Relaxed structures from a DFT study of interstitial As in HfZrO4 (P21)

They can include metastable forms and reference structures, such as a clean host or a free molecule. Learned potentials proposed many of the starting structures, and made any amorphous part.

A periodic cell (AsHf16O64Zr16, charge +3), relaxed in r2SCAN:
97
Lattice="-0.0046 0 10.5321 10.0993 0 5.2652 -0.0023 10.1551 5.266" pbc="T T T"
O 2.028 0.321 1.935
As 1.046 1.664 2.445
Zr 3.934 0 2.86
O 0.295 6.051 3.649
O 0.081 1.061 3.789
O 5.247 1.293 3.921
O 0.149 3.72 4.231
O 2.771 0.819 4.486
O 2.84 5.691 4.478
O 7.908 0.744 4.598
Hf 3.887 2.573 5.12
Hf 6.202 0.046 5.436
Hf 1.169 5.074 5.606
O 2.142 8.227 5.899
O 2.221 3.276 6.002
O 7.301 3.324 6.056
O 9.948 1.214 6.453
O 4.82 1.288 6.488
O 4.827 6.344 6.476
O 4.882 3.815 6.662
O 2.149 0.667 7.18
O 7.157 0.719 7.195
O 2.17 5.807 7.209
O 7.199 5.884 7.165
Zr 1.186 2.488 7.749
Zr 1.177 7.654 7.732
Zr 6.189 7.667 7.708
Zr 6.162 2.528 7.759
Zr 3.849 0.002 8.077
Zr 8.694 4.988 8.069
Zr 3.892 5.097 8.06
O 2.86 3.274 8.636
O 2.9 8.341 8.618
O 7.886 8.331 8.636
O 7.882 3.222 8.667
O 0.153 6.299 9
O 0.158 1.167 9.104
O 5.26 6.365 9.135
O 5.189 1.276 9.165
O 0.184 3.738 9.333
O 5.224 3.82 9.334
O 5.238 8.924 9.312
O 0.167 8.793 9.354
O 7.848 0.696 9.826
O 7.901 5.825 9.834
O 2.868 5.885 9.772
O 2.798 0.761 9.869
Hf 3.871 7.629 10.342
Hf 8.869 2.475 10.412
Hf 3.823 2.576 10.389
Hf 8.841 7.603 10.381
Hf 1.167 5.118 10.45
Hf 6.154 0.005 10.703
Hf 6.214 5.081 10.687
Hf 1.176 10.083 10.72
O 2.21 8.355 11.238
O 7.286 3.313 11.277
O 2.236 3.439 11.261
O 7.264 8.422 11.279
O 9.908 1.232 11.688
O 9.871 6.342 11.678
O 4.886 6.392 11.731
O 4.768 1.287 11.794
O 4.933 3.834 11.925
O 4.844 8.92 11.905
O 9.879 8.864 11.902
O 9.939 3.783 12.01
O 7.169 0.712 12.448
O 2.317 5.774 12.381
O 7.163 5.805 12.459
Zr 6.235 2.534 13.009
Zr 1.175 7.584 12.952
Zr 6.183 7.671 12.968
Zr 1.445 4.15 13.229
Zr 8.853 5.05 13.297
Zr 4.182 5.155 13.348
Zr 8.722 9.97 13.319
O 7.941 3.202 13.902
O 3.107 3.306 13.857
O 7.899 8.227 13.899
O 2.863 8.326 13.888
O 5.322 6.41 14.469
O 5.354 3.842 14.598
O 0.157 8.713 14.552
O 5.214 8.896 14.579
O 7.943 5.746 15.129
Hf 8.899 2.549 15.625
Hf 3.854 7.593 15.627
Hf 8.905 7.569 15.659
Hf 1.15 9.98 15.798
Hf 6.251 5.088 15.999
O 7.228 8.379 16.502
O 10.06 6.382 16.855
O 9.907 3.911 17.208
O 4.806 8.895 17.171
O 9.901 8.866 17.218
Zr 8.86 10.123 18.572

A periodic cell (AsHf16O64Zr16, charge +2, atomic moments summing to 0.8 μB), relaxed in r2SCAN:
97
Lattice="-0.0046 0 10.5321 10.0993 0 5.2652 -0.0023 10.1551 5.266" pbc="T T T"
O 2.193 0.814 1.871
Zr 1.158 2.578 2.495
Zr 3.86 0.033 2.754
O 2.888 3.233 3.35
O 5.219 1.26 3.849
O 0.222 1.289 3.853
O 0.173 6.362 3.9
O 0.218 3.835 4.075
O 7.891 0.765 4.518
O 2.868 0.705 4.553
O 2.83 5.859 4.612
Hf 3.864 2.495 5.133
Hf 1.182 0.006 5.433
Hf 6.249 0.007 5.425
Hf 1.151 5.097 5.468
O 2.218 3.316 5.98
O 7.254 3.264 5.956
O 2.21 8.4 5.993
O 4.883 1.256 6.452
O 9.921 1.301 6.464
O 4.84 6.339 6.468
O 4.883 3.787 6.689
O 2.179 0.749 7.164
O 7.244 0.694 7.155
O 2.157 5.8 7.245
O 7.138 5.726 7.26
Zr 6.297 2.531 7.706
Zr 1.191 2.553 7.728
Zr 1.176 7.651 7.732
Zr 6.213 7.596 7.764
Zr 3.892 5.026 7.971
Zr 8.94 0.033 8.054
Zr 8.876 5.099 8.13
O 2.935 3.227 8.59
O 8.018 3.206 8.595
O 7.95 8.307 8.601
O 2.878 8.363 8.621
O 5.252 1.203 9.068
O 0.194 1.278 9.13
O 0.09 6.399 9.124
O 5.082 6.324 9.15
O 5.419 3.708 9.28
O 0.146 3.82 9.313
O 0.197 8.912 9.315
O 5.28 8.903 9.301
O 2.848 0.72 9.781
O 7.925 0.723 9.827
O 7.878 5.839 9.852
O 2.554 5.962 9.909
Hf 3.993 2.372 10.216
Hf 3.898 7.778 10.343
Hf 8.963 2.532 10.362
Hf 8.932 7.645 10.365
Hf 1.167 0.019 10.702
Hf 6.287 4.999 10.72
Hf 0.736 5.164 10.7
As 3.41 4.818 11.019
O 2.162 3.385 11.141
O 7.338 3.288 11.245
O 7.246 8.365 11.229
O 2.213 8.397 11.279
O 4.896 1.243 11.69
O 9.926 1.284 11.736
O 4.793 6.372 11.71
O 9.894 6.371 11.748
O 9.938 3.829 11.943
O 4.874 8.89 11.9
O 9.918 8.913 11.919
O 5.08 3.779 12.122
O 7.237 0.661 12.43
O 2 5.722 12.467
O 7.178 5.826 12.451
Zr 1.164 7.64 13.025
Zr 6.238 7.642 12.998
Zr 6.304 2.463 13.054
Zr 8.869 5.1 13.29
Zr 3.848 10.122 13.282
Zr 3.904 5.052 13.569
O 7.938 3.277 13.883
O 2.891 8.296 13.879
O 7.915 8.357 13.875
O 5.281 6.359 14.443
O 0.201 8.903 14.59
O 5.234 8.877 14.583
O 5.211 3.797 14.708
O 7.925 5.799 15.128
Hf 8.903 2.514 15.613
Hf 8.873 7.687 15.604
Hf 3.889 7.649 15.659
Hf 6.244 5.082 15.993
Hf 6.251 10.112 15.953
O 7.204 8.313 16.511
O 9.727 6.426 17.078
O 9.847 3.829 17.197
O 4.859 8.873 17.206
O 9.919 8.905 17.175
Zr 8.944 10.148 18.58

A periodic cell (AsHf16O64Zr16, charge +4, atomic moments summing to 0.8 μB), relaxed in r2SCAN:
97
Lattice="-0.0046 0 10.5321 10.0993 0 5.2652 -0.0023 10.1551 5.266" pbc="T T T"
O 2.193 0.622 1.916
Zr 1.199 2.507 2.46
Zr 3.866 0.018 2.855
O 2.936 3.25 3.264
O 5.257 1.267 3.867
O 0.18 6.38 3.967
O 0.229 3.792 4.065
O 7.848 0.69 4.538
O 2.803 0.894 4.519
O 2.814 5.916 4.546
Hf 3.939 2.575 5.05
Hf 1.131 5.132 5.447
O 0.14 1.241 5.792
O 2.303 3.438 5.873
O 7.226 3.313 5.954
O 2.349 8.153 6.273
O 4.843 1.265 6.467
O 4.845 6.318 6.532
O 4.861 3.807 6.664
O 2.22 0.58 7.129
O 7.279 0.867 7.069
Zr 1.135 2.355 7.152
O 7.226 5.821 7.195
O 2.089 5.742 7.264
Zr 6.233 2.587 7.693
Zr 6.201 7.568 7.804
Zr 1.151 7.581 7.894
Zr 3.811 5.06 8.05
Zr 3.914 0.019 8.067
Zr 8.949 5.09 8.092
O 9.88 1.365 8.488
O 2.886 3.151 8.6
O 7.878 3.363 8.586
O 7.853 8.29 8.759
O 2.671 8.548 8.964
O 5.231 1.277 9.139
O 5.187 6.325 9.162
O 5.283 3.851 9.278
O 0.165 6.324 9.255
O 0.074 8.872 9.388
O 5.204 8.853 9.392
O 0.249 3.787 9.474
O 7.813 0.704 9.772
As 1.472 2.372 9.752
O 2.812 5.835 9.837
O 2.761 0.976 9.881
O 7.907 5.871 9.873
Hf 8.861 2.488 10.174
Hf 4.188 2.587 10.393
Hf 3.916 7.527 10.41
Hf 8.894 7.637 10.446
Hf 1.434 9.822 10.6
Hf 6.283 5.077 10.702
Hf 6.173 10.149 10.721
Hf 1.111 5.232 10.819
O 0.386 1.502 10.955
O 2.271 3.271 11.082
O 7.205 3.248 11.178
O 7.347 8.499 11.446
O 2.322 8.196 11.492
O 4.877 1.253 11.751
O 4.883 6.329 11.785
O 9.873 6.402 11.842
O 4.874 3.827 11.917
O 9.839 3.801 11.857
O 4.869 8.879 12.004
O 10.034 8.962 11.984
O 7.252 0.823 12.397
O 2.147 5.771 12.516
O 7.225 5.785 12.471
Zr 6.243 2.573 12.982
Zr 6.194 7.57 13.046
Zr 1.18 7.648 13.159
Zr 8.913 5.095 13.337
Zr 8.69 9.957 13.299
Zr 3.856 5.074 13.371
O 9.852 1.476 13.754
O 7.895 3.347 13.888
O 7.833 8.23 14.039
O 2.673 8.651 14.3
O 5.226 6.347 14.461
O 5.262 3.834 14.58
O 5.217 8.881 14.627
O 0.101 8.947 14.668
O 7.911 5.814 15.138
Hf 8.704 2.439 15.502
Hf 3.956 7.557 15.688
Hf 8.879 7.603 15.732
Hf 6.238 5.083 15.994
Hf 1.459 9.724 16
Hf 6.228 10.127 16.018
O 7.343 8.486 16.696
O 9.879 6.415 17.131
O 10.002 3.845 17.259
O 4.873 8.862 17.264
O 10.031 8.899 17.263
Zr 8.767 9.987 18.512

A periodic cell (AsHf16O64Zr16, charge +4, atomic moments summing to 0.8 μB), relaxed in r2SCAN:
97
Lattice="-0.0046 0 10.5321 10.0993 0 5.2652 -0.0023 10.1551 5.266" pbc="T T T"
O 2.223 0.58 1.863
Zr 1.137 2.355 1.886
Zr 3.916 0.019 2.801
O 2.888 3.151 3.334
O 5.234 1.277 3.873
O 0.167 6.324 3.989
O 0.251 3.787 4.208
O 7.815 0.704 4.506
As 1.474 2.372 4.486
O 2.763 0.976 4.614
O 2.814 5.835 4.571
Hf 4.19 2.587 5.127
Hf 1.113 5.232 5.553
O 0.388 1.502 5.689
O 2.274 3.271 5.816
O 7.207 3.248 5.912
O 2.324 8.196 6.226
O 4.879 1.253 6.484
O 4.885 6.329 6.519
O 4.876 3.827 6.651
O 7.254 0.823 7.131
O 2.191 0.622 7.182
O 7.227 5.786 7.205
O 2.15 5.771 7.25
Zr 1.197 2.507 7.726
Zr 6.246 2.573 7.716
Zr 6.197 7.57 7.78
Zr 1.182 7.648 7.893
Zr 3.864 0.018 8.121
Zr 3.859 5.074 8.105
Zr 8.915 5.095 8.071
O 9.854 1.476 8.488
O 2.934 3.25 8.53
O 7.897 3.347 8.622
O 7.836 8.23 8.773
O 2.675 8.651 9.034
O 5.255 1.267 9.133
O 5.229 6.347 9.195
O 0.177 6.38 9.233
O 0.227 3.792 9.331
O 5.264 3.834 9.314
O 0.104 8.947 9.402
O 5.22 8.881 9.361
O 7.846 0.69 9.804
O 2.8 0.894 9.784
O 2.812 5.916 9.812
O 7.913 5.814 9.872
Hf 8.706 2.439 10.236
Hf 3.937 2.575 10.316
Hf 3.959 7.557 10.422
Hf 8.881 7.603 10.466
Hf 1.129 5.132 10.713
Hf 6.24 5.083 10.728
Hf 1.462 9.724 10.734
Hf 6.231 10.127 10.752
O 0.137 1.241 11.058
O 2.301 3.438 11.139
O 7.223 3.313 11.22
O 7.345 8.486 11.43
O 2.347 8.153 11.539
O 4.841 1.265 11.733
O 4.843 6.318 11.798
O 4.858 3.807 11.93
O 9.882 6.415 11.865
O 10.004 3.845 11.993
O 4.875 8.862 11.998
O 10.033 8.899 11.997
O 7.276 0.867 12.335
O 2.086 5.742 12.53
O 7.224 5.821 12.461
Zr 6.231 2.587 12.959
Zr 6.199 7.568 13.07
Zr 1.149 7.581 13.16
Zr 8.769 9.987 13.246
Zr 3.809 5.06 13.316
Zr 8.947 5.09 13.358
O 9.878 1.365 13.754
O 7.876 3.363 13.852
O 7.85 8.29 14.025
O 2.669 8.548 14.23
O 5.185 6.325 14.427
O 5.281 3.851 14.544
O 0.072 8.872 14.654
O 5.202 8.853 14.658
O 7.904 5.871 15.139
Hf 8.859 2.488 15.44
Hf 3.913 7.527 15.677
Hf 8.892 7.637 15.712
Hf 1.432 9.822 15.866
Hf 6.281 5.077 15.968
Hf 6.171 10.149 15.987
O 7.345 8.499 16.712
O 9.837 3.801 17.123
O 9.871 6.401 17.108
O 10.032 8.962 17.25
O 4.866 8.879 17.27
Zr 8.688 9.957 18.565

A periodic cell (AsHf16O64Zr16, charge +2, atomic moments summing to 0.8 μB), relaxed in r2SCAN:
97
Lattice="-0.0046 0 10.5321 10.0993 0 5.2652 -0.0023 10.1551 5.266" pbc="T T T"
O 2.162 0.698 1.902
Zr 1.155 2.521 2.225
Zr 3.884 0.045 2.776
O 3.048 3.181 3.324
O 5.29 1.294 3.87
O 0.168 6.345 3.897
O 0.256 3.822 4.093
O 2.827 5.866 4.518
O 7.893 0.727 4.575
O 2.868 0.834 4.648
As 1.604 2.279 4.775
Hf 4.29 2.626 5.099
Hf 1.15 5.229 5.456
O 7.228 3.267 5.94
O 2.482 3.427 5.884
O 2.181 8.324 5.978
O 9.929 1.26 6.363
O 4.898 1.284 6.484
O 4.847 6.371 6.482
O 4.956 3.859 6.67
O 2.113 0.691 7.211
O 7.205 0.731 7.18
O 2.163 5.828 7.176
O 7.232 5.821 7.188
Zr 6.204 7.651 7.742
Zr 1.151 2.486 7.816
Zr 6.274 2.557 7.768
Zr 1.184 7.651 7.776
Zr 3.855 0.017 8.069
Zr 3.865 5.108 8.064
Zr 8.907 5.094 8.066
O 2.888 3.259 8.552
O 7.969 3.274 8.613
O 7.9 8.31 8.64
O 2.852 8.429 8.659
O 10.094 1.233 8.954
O 0.165 1.249 9.115
O 5.212 1.288 9.123
O 0.179 6.336 9.123
O 5.223 6.373 9.141
O 0.204 3.8 9.329
O 5.252 3.832 9.312
O 5.224 8.918 9.327
O 0.146 8.86 9.377
O 2.829 0.775 9.817
O 7.815 0.75 9.818
O 7.895 5.823 9.832
O 2.835 5.862 9.803
Hf 3.899 2.557 10.328
Hf 8.856 2.463 10.357
Hf 3.876 7.638 10.36
Hf 8.891 7.623 10.373
Hf 1.153 5.113 10.667
Hf 6.209 5.108 10.698
Hf 6.235 10.13 10.714
Hf 1.056 9.993 10.847
O 2.216 3.32 11.178
O 7.263 3.3 11.214
O 2.19 8.331 11.281
O 7.249 8.378 11.272
O 4.828 1.296 11.722
O 4.836 6.364 11.74
O 9.72 1.163 11.794
O 9.866 6.365 11.759
O 4.872 3.827 11.898
O 10.052 3.787 11.918
O 4.847 8.897 11.933
O 9.925 8.878 11.95
O 7.13 0.674 12.464
O 2.146 5.752 12.451
O 7.194 5.773 12.46
Zr 6.257 2.558 12.939
Zr 6.199 7.614 13.012
Zr 1.193 7.578 13.052
Zr 3.872 5.099 13.308
Zr 8.928 5.058 13.299
Zr 8.844 10.085 13.279
O 7.998 3.193 13.806
O 7.906 8.283 13.899
O 2.866 8.363 13.898
O 5.222 6.367 14.417
O 5.408 3.887 14.527
O 0.158 8.866 14.615
O 5.216 8.901 14.591
O 7.935 5.779 15.084
Hf 8.895 2.543 15.599
Hf 3.862 7.626 15.63
Hf 8.887 7.576 15.644
Hf 1.177 10.109 15.928
Hf 6.265 5.151 15.99
Hf 6.179 10.149 15.968
O 7.216 8.342 16.502
O 9.905 6.337 17.011
O 9.864 3.819 17.149
O 4.821 8.908 17.209
O 9.895 8.819 17.264
Zr 8.846 10.146 18.626

A periodic cell (AsHf16O64Zr16, charge +2, atomic moments summing to 0.8 μB), relaxed in r2SCAN:
97
Lattice="-0.0046 0 10.5321 10.0993 0 5.2652 -0.0023 10.1551 5.266" pbc="T T T"
O 2 0.643 1.94
Zr 1.171 2.561 2.49
O 2.898 3.212 3.346
O 0.172 1.288 3.899
O 5.279 1.281 3.914
O 0.198 6.358 3.865
O 0.208 3.826 4.057
O 2.855 5.791 4.516
O 7.92 0.729 4.59
O 2.829 0.781 4.62
Hf 3.891 2.575 5.13
Hf 1.168 5.098 5.438
Hf 1.146 0.018 5.469
Hf 6.249 0.005 5.464
O 2.179 8.45 5.884
O 7.209 3.24 5.98
O 2.208 3.323 5.994
O 4.899 6.322 6.421
O 4.839 1.261 6.469
O 9.734 1.347 6.536
O 4.865 3.798 6.675
O 2.192 5.89 7.138
O 2.155 0.72 7.245
O 7.238 5.745 7.164
O 7.145 0.654 7.258
Zr 1.178 2.57 7.733
Zr 6.215 2.52 7.764
Zr 6.3 7.546 7.783
Zr 1.163 7.662 7.756
Zr 3.86 5.112 8.021
Zr 8.885 0.019 8.124
Zr 8.944 5.075 8.051
Zr 3.891 10.137 8.306
O 7.948 3.234 8.603
O 2.879 3.289 8.621
O 2.885 8.314 8.63
O 7.94 8.347 8.617
O 5.09 1.248 9.145
O 0.088 1.32 9.127
O 5.219 6.339 9.113
O 0.22 6.369 9.12
O 0.197 3.832 9.316
O 5.276 3.827 9.304
O 0.213 8.912 9.341
O 5.216 8.877 9.434
O 7.88 0.763 9.849
O 2.864 5.786 9.82
O 7.895 5.839 9.791
O 2.562 0.888 9.913
Hf 3.894 2.691 10.342
Hf 8.909 7.591 10.349
Hf 8.935 2.57 10.365
Hf 3.863 7.571 10.403
Hf 0.755 0.087 10.698
Hf 1.178 5.086 10.7
Hf 6.253 5.084 10.69
O 7.249 3.284 11.231
O 7.254 8.344 11.222
O 2.214 8.391 11.247
O 2.216 3.326 11.279
O 4.786 1.284 11.704
O 9.89 1.293 11.749
O 4.881 6.326 11.715
O 9.92 6.379 11.735
O 4.876 3.806 11.9
O 9.92 3.835 11.922
O 4.877 8.865 11.948
O 9.856 8.91 11.927
O 7.173 0.736 12.45
O 2.174 5.825 12.431
O 7.243 5.772 12.423
Zr 6.236 2.557 12.996
Zr 1.187 7.633 12.995
Zr 6.293 7.607 12.969
Zr 3.89 10.101 13.247
Zr 8.868 0.017 13.294
Zr 3.846 5.037 13.277
Zr 8.938 5.112 13.321
O 7.912 3.281 13.876
O 2.928 8.306 13.854
O 8.01 8.29 13.865
O 5.244 6.281 14.332
O 5.42 8.78 14.534
O 5.234 3.798 14.584
O 0.143 8.9 14.579
O 7.924 5.803 15.094
Hf 3.983 7.454 15.484
Hf 8.874 2.612 15.606
Hf 8.961 7.611 15.627
Hf 6.252 5.037 15.952
Hf 6.285 10.079 15.972
As 3.438 9.895 16.289
O 7.326 8.367 16.51
O 9.923 6.362 17.003
O 9.917 3.829 17.178
O 9.93 8.904 17.206
O 5.048 8.85 17.375

A periodic cell (AsHf16O64Zr16, charge -2, atomic moments summing to 0.6 μB), relaxed in r2SCAN:
97
Lattice="-0.0046 0 10.5321 10.0993 0 5.2652 -0.0023 10.1551 5.266" pbc="T T T"
O 2.132 0.848 1.814
Zr 1.151 2.616 2.482
Zr 3.795 0.132 2.781
O 2.922 3.276 3.247
O 0.167 1.251 3.788
O 5.209 1.322 3.821
O 0.207 6.414 3.921
O 0.21 3.848 4.061
O 2.813 1.027 4.519
O 2.964 5.675 4.578
Hf 3.865 2.664 5.064
Hf 6.188 0.051 5.37
Hf 1.172 5.181 5.474
O 7.208 3.24 5.938
O 2.151 3.286 5.898
As 1.964 8.139 5.991
O 4.993 6.329 6.326
O 4.828 1.329 6.415
O 9.835 1.448 6.455
O 4.864 3.849 6.66
O 2.126 0.666 7.098
O 7.143 0.675 7.152
O 7.205 5.771 7.193
O 1.974 5.385 7.355
Zr 1.175 2.618 7.634
Zr 6.211 2.543 7.726
Zr 6.097 7.633 7.701
Zr 3.818 0.028 8.001
Zr 3.911 5.122 8.058
Zr 8.893 5.148 8.109
O 3.632 7.197 8.125
Zr 1.533 7.304 8.299
O 7.91 8.311 8.548
O 2.896 3.202 8.572
O 7.925 3.25 8.572
O 0.101 1.35 9.032
O 5.18 1.289 9.098
O 2.509 8.983 9.058
O 5.449 6.304 9.25
O 5.207 8.964 9.207
O 0.167 3.826 9.293
O 5.199 3.824 9.313
O 0.086 6.286 9.306
O 0.065 8.838 9.298
O 2.777 0.775 9.746
O 7.856 0.755 9.784
O 7.979 5.762 9.887
O 2.694 5.887 9.864
Hf 3.918 7.618 10.244
Hf 8.939 2.536 10.323
Hf 3.807 2.552 10.316
Hf 8.933 7.689 10.333
Hf 1.286 10.062 10.534
Hf 1.001 0.255 10.628
Hf 6.181 0.057 10.66
Hf 6.245 5.074 10.704
Hf 1.058 5.076 10.783
O 7.126 8.309 11.102
O 7.228 3.229 11.181
O 2.142 3.311 11.193
O 2.178 8.242 11.269
O 9.571 9.153 11.632
O 4.821 1.32 11.688
O 9.897 1.288 11.659
O 4.785 6.376 11.694
O 9.811 6.422 11.839
O 4.806 8.951 11.805
O 4.852 3.834 11.89
O 9.851 3.839 11.873
O 7.161 0.718 12.411
O 7.158 5.775 12.439
O 2.064 5.747 12.507
Zr 6.205 2.578 12.946
Zr 6.213 7.671 12.863
Zr 1.16 7.674 12.982
Zr 8.899 0.017 13.219
Zr 3.834 5.107 13.27
Zr 8.912 5.144 13.283
Zr 8.889 10.129 13.279
O 7.892 3.302 13.823
O 2.985 8.27 13.795
O 7.903 8.278 13.812
O 5.297 6.34 14.274
O 5.335 8.942 14.447
O 5.261 3.844 14.538
O 0.203 8.981 14.456
O 7.864 0.782 15.033
O 7.883 5.822 15.089
Hf 4.142 7.569 15.45
Hf 8.867 2.592 15.545
Hf 8.841 7.647 15.641
Hf 6.273 5.034 15.922
O 7.161 8.384 16.471
O 9.831 6.417 17.081
O 4.781 8.949 17.062
O 9.892 8.918 17.116
O 9.854 3.882 17.203
